Relaxed structures: Fd-3m Lu2Sn2O7(110) on F-43m GaAs(110)

1 cell of Lu2Sn2O7(110) on 3 of GaAs(110), with [1-10] along [1-1-2]; the film is strained by −4.4% and −4.4% in the plane and +3.9% along its normal. The learned potential PET-MAD placed the film on the substrate, for up to three pairs of terminations. DFT then relaxed up to 6 Å on each side of the interface, with the rest of the substrate held and the rest of the film rigid, and the same atoms of each slab alone.

The interface (36 As, 36 Ga, 20 Lu, 70 O and 20 Sn atoms), relaxed in r2SCAN+rVV10:
182
Lattice="3.9949 5.6497 0 -7.9899 5.6497 0 0 0 57.6" pbc="T T F"
As -0.008 1.229 7.192
As -4.003 6.878 7.192
As -0.008 6.878 7.192
Ga -2.005 2.421 7.861
Ga -6 8.071 7.861
Ga -2.005 8.071 7.861
Ga -0.001 0.015 9.345
Ga -3.996 5.665 9.345
Ga -0.001 5.665 9.345
As -5.995 4.246 9.445
As -2 4.246 9.445
As 1.995 4.246 9.445
As -0.001 1.387 11.411
Ga -1.998 2.811 11.443
As -3.996 7.037 11.411
As -0.001 7.037 11.411
Ga -5.993 8.46 11.443
Ga -1.998 8.46 11.443
Ga 0 0 13.425
As -5.992 4.237 13.425
As -1.998 4.237 13.425
As 1.998 4.237 13.425
Ga -3.995 5.65 13.425
Ga 0 5.65 13.425
As 0 1.412 15.422
Ga -1.998 2.825 15.422
Ga 1.997 2.825 15.422
As -3.995 7.062 15.422
As 0 7.062 15.422
Ga -1.998 8.475 15.422
Ga 0 0 17.419
As -5.992 4.237 17.419
As -1.998 4.237 17.419
As 1.998 4.237 17.419
Ga -3.995 5.65 17.419
Ga 0 5.65 17.419
As 0 1.412 19.417
Ga -1.998 2.825 19.417
Ga 1.997 2.825 19.417
As -3.995 7.062 19.417
As 0 7.062 19.417
Ga -1.998 8.475 19.417
Ga 0 0 21.414
As -5.992 4.237 21.414
As -1.998 4.237 21.414
As 1.998 4.237 21.414
Ga -3.995 5.65 21.414
Ga 0 5.65 21.414
As 0 1.412 23.412
Ga -1.998 2.825 23.412
Ga 1.997 2.825 23.412
As -3.995 7.062 23.412
As 0 7.062 23.412
Ga -1.998 8.475 23.412
As -1.959 4.265 25.335
As -5.993 4.238 25.44
Ga -3.976 5.64 25.393
Ga 0.022 5.667 25.381
Ga -4.01 11.271 25.435
As 1.976 4.18 25.49
As 0.02 7.241 27.246
Ga -1.912 2.868 27.299
As -3.94 7.083 27.39
Ga -6.057 8.25 27.429
As -0.075 1.259 27.528
Ga -2.003 8.63 27.567
Ga 0.149 5.605 28.949
Ga -4.024 5.324 29.029
As -1.881 4.284 29.23
As 2.032 4.076 29.403
Ga -3.938 11.216 29.7
As -1.941 9.749 29.791
O 1.396 3.608 31.065
O -0.487 0.892 31.198
Sn 0.857 6.226 31.427
Lu -0.75 3.059 31.483
O -2.799 2.548 31.954
O -0.87 5.169 32.064
O -1.581 7.9 32.632
O -3.748 5.229 32.872
O 1.648 5.662 33.211
Sn -4.088 3.34 33.252
Sn -2.065 6.137 33.3
O -5.928 6.778 33.255
Lu 0.013 0.471 33.431
Lu 2.001 3.27 33.445
O -0.156 2.701 33.452
O -4.05 9.682 33.518
O -3.033 2.578 34.81
O -5.052 4.02 34.915
O -1.014 5.453 34.892
Sn -4.97 6.09 34.922
O -3.05 6.857 34.93
Sn 0.909 6.182 35.087
Lu -3.151 9.047 35.304
Lu -0.943 3.247 35.35
O 1.145 4.23 35.441
O -1.172 0.962 35.45
O -6.859 5.67 35.495
O -5.206 8.022 35.482
O -4.312 5.629 36.955
Lu -2.087 6.158 37.048
O 0.229 6.674 36.965
Sn -0.028 0.492 37.056
O 0.165 2.466 37.077
Sn 1.962 3.304 37.052
Lu -4.072 3.36 37.068
O -2.021 4.003 37.103
O -2.078 8.287 37.133
O -4.262 9.832 37.077
O -1.142 1.02 38.675
O 1.109 4.18 38.674
O -6.934 5.619 38.67
O -5.19 8.108 38.674
Lu -1.043 3.319 38.91
Sn -5.037 6.144 38.912
Sn 0.954 6.144 38.91
Lu -3.039 8.969 38.911
O -3.192 2.459 39.148
O -3.139 6.67 39.148
O -4.883 4.182 39.152
O -0.942 5.617 39.151
Lu -0.045 0.493 40.791
O -0.086 2.64 40.792
Sn -4.039 3.316 40.791
Lu 1.952 3.32 40.789
O -2.285 4.192 40.793
O 1.619 5.654 40.791
Sn -2.043 6.144 40.791
O -5.705 6.633 40.791
O -1.802 8.096 40.791
O -3.997 9.648 40.79
O -3.192 2.458 42.434
O -4.884 4.18 42.433
O -0.942 5.618 42.429
O -3.139 6.669 42.435
Lu -1.042 3.32 42.671
Sn -5.038 6.144 42.67
Sn 0.955 6.144 42.672
Lu -3.041 8.968 42.67
O -1.142 1.02 42.908
O 1.11 4.182 42.912
O -6.934 5.617 42.911
O -5.19 8.109 42.908
Sn -0.027 0.469 44.534
O 0.207 2.436 44.488
Sn 1.984 3.309 44.538
O -2.03 4.016 44.512
O -4.241 9.818 44.536
Lu -4.09 3.379 44.551
O -4.363 5.668 44.622
Lu -2.117 6.171 44.559
O 0.196 6.679 44.605
O -2.095 8.3 44.557
O -1.197 1.01 46.074
O 1.085 4.232 46.077
O -6.896 5.644 46.135
O -5.183 8.064 46.138
Lu -0.951 3.253 46.234
Sn 0.9 6.182 46.454
Lu -3.085 9.002 46.506
Sn -5.039 6.145 46.647
O -4.92 4.147 46.817
O -3.114 6.699 46.814
O -3.066 2.532 46.859
O -0.976 5.486 46.861
O -0.274 2.776 48.199
O 1.675 5.637 48.22
O -4.095 9.714 48.187
Lu -0.02 0.503 48.267
Lu 1.951 3.297 48.263
O -5.897 6.753 48.405
Sn -4.063 3.25 48.464
Sn -1.984 6.191 48.464
O -1.859 8.135 48.658
O -3.048 4.739 49.203
O -3.092 2.306 49.982
O -0.769 5.591 49.981
Lu -0.96 3.265 50.074
Sn 1.249 5.94 50.131
O -0.857 1.005 50.344
O 1.202 3.922 50.342

The strained slab of Fd-3m Lu2Sn2O7(110) alone (20 Lu, 70 O and 20 Sn atoms), relaxed in r2SCAN+rVV10:
110
Lattice="3.9949 5.6497 0 -7.9899 5.6497 0 0 0 33.6" pbc="T T F"
O -0.823 0.956 7.327
O 1.256 3.896 7.329
Lu -0.779 3.13 7.518
Sn 1.249 5.933 7.528
O -2.989 2.353 7.702
O -0.783 5.474 7.701
O -3.445 5.016 8.534
O -1.799 8.09 8.951
Sn -4.043 3.28 9.171
Sn -2.008 6.159 9.172
O -5.922 6.767 9.264
Lu -0.005 0.476 9.438
O -0.228 2.739 9.434
Lu 1.981 3.286 9.439
O 1.704 5.614 9.412
O -4.079 9.701 9.515
O -3.002 2.538 10.73
O -0.958 5.42 10.726
O -4.927 4.084 10.877
O -3.063 6.724 10.879
Sn -4.992 6.109 10.967
Sn 0.901 6.179 11.158
Lu -3.066 8.985 11.176
Lu -0.941 3.244 11.386
O -1.18 0.992 11.53
O 1.102 4.22 11.525
O -6.867 5.632 11.49
O -5.163 8.034 11.488
O -4.324 5.638 13.002
O 0.178 6.687 12.987
Sn -0.011 0.462 13.07
O 0.2 2.438 13.114
Sn 1.994 3.295 13.067
Lu -4.083 3.379 13.082
O -2.021 4.009 13.101
Lu -2.115 6.164 13.086
O -2.075 8.286 13.102
O -4.223 9.804 13.075
O -1.132 1.011 14.692
O 1.119 4.171 14.69
O -6.925 5.609 14.687
O -5.18 8.099 14.691
Lu -1.033 3.31 14.927
Sn -5.027 6.135 14.929
Sn 0.964 6.135 14.927
Lu -3.03 8.96 14.928
O -3.183 2.45 15.165
O -4.873 4.173 15.169
O -0.932 5.607 15.168
O -3.129 6.661 15.165
Lu -0.036 0.484 16.808
O -0.076 2.631 16.808
Sn -4.029 3.307 16.808
Lu 1.961 3.311 16.805
O -2.275 4.183 16.81
O 1.629 5.645 16.808
Sn -2.034 6.135 16.808
O -5.695 6.624 16.807
O -1.792 8.087 16.808
O -3.988 9.639 16.807
O -4.874 4.171 18.45
O -0.932 5.609 18.446
O -3.182 2.449 18.451
O -3.13 6.66 18.452
Lu -1.032 3.311 18.688
Sn -5.029 6.135 18.687
Sn 0.965 6.135 18.689
Lu -3.031 8.959 18.687
O -1.132 1.011 18.924
O 1.119 4.173 18.929
O -6.925 5.607 18.928
O -5.18 8.1 18.924
O 0.216 2.427 20.505
O -2.021 4.007 20.529
Sn -0.017 0.46 20.551
Sn 1.994 3.3 20.554
Lu -4.081 3.369 20.568
O -4.354 5.659 20.639
Lu -2.107 6.162 20.576
O 0.206 6.67 20.622
O -2.086 8.291 20.573
O -4.231 9.809 20.553
O -1.187 1.001 22.09
O 1.095 4.223 22.093
O -6.887 5.635 22.152
O -5.173 8.055 22.154
Lu -0.942 3.244 22.251
Sn 0.91 6.173 22.471
Lu -3.075 8.993 22.523
Sn -5.029 6.136 22.664
O -4.91 4.138 22.834
O -3.104 6.69 22.831
O -3.056 2.523 22.875
O -0.966 5.477 22.878
O -0.264 2.767 24.215
O 1.685 5.628 24.237
O -4.085 9.705 24.204
Lu -0.011 0.494 24.283
Lu 1.961 3.288 24.28
O -5.887 6.743 24.422
Sn -4.053 3.241 24.481
Sn -1.974 6.182 24.48
O -1.85 8.126 24.675
O -3.038 4.73 25.22
O -3.082 2.297 25.999
O -0.759 5.582 25.998
Lu -0.95 3.256 26.09
Sn 1.258 5.931 26.148
O -0.848 0.996 26.36
O 1.212 3.913 26.359
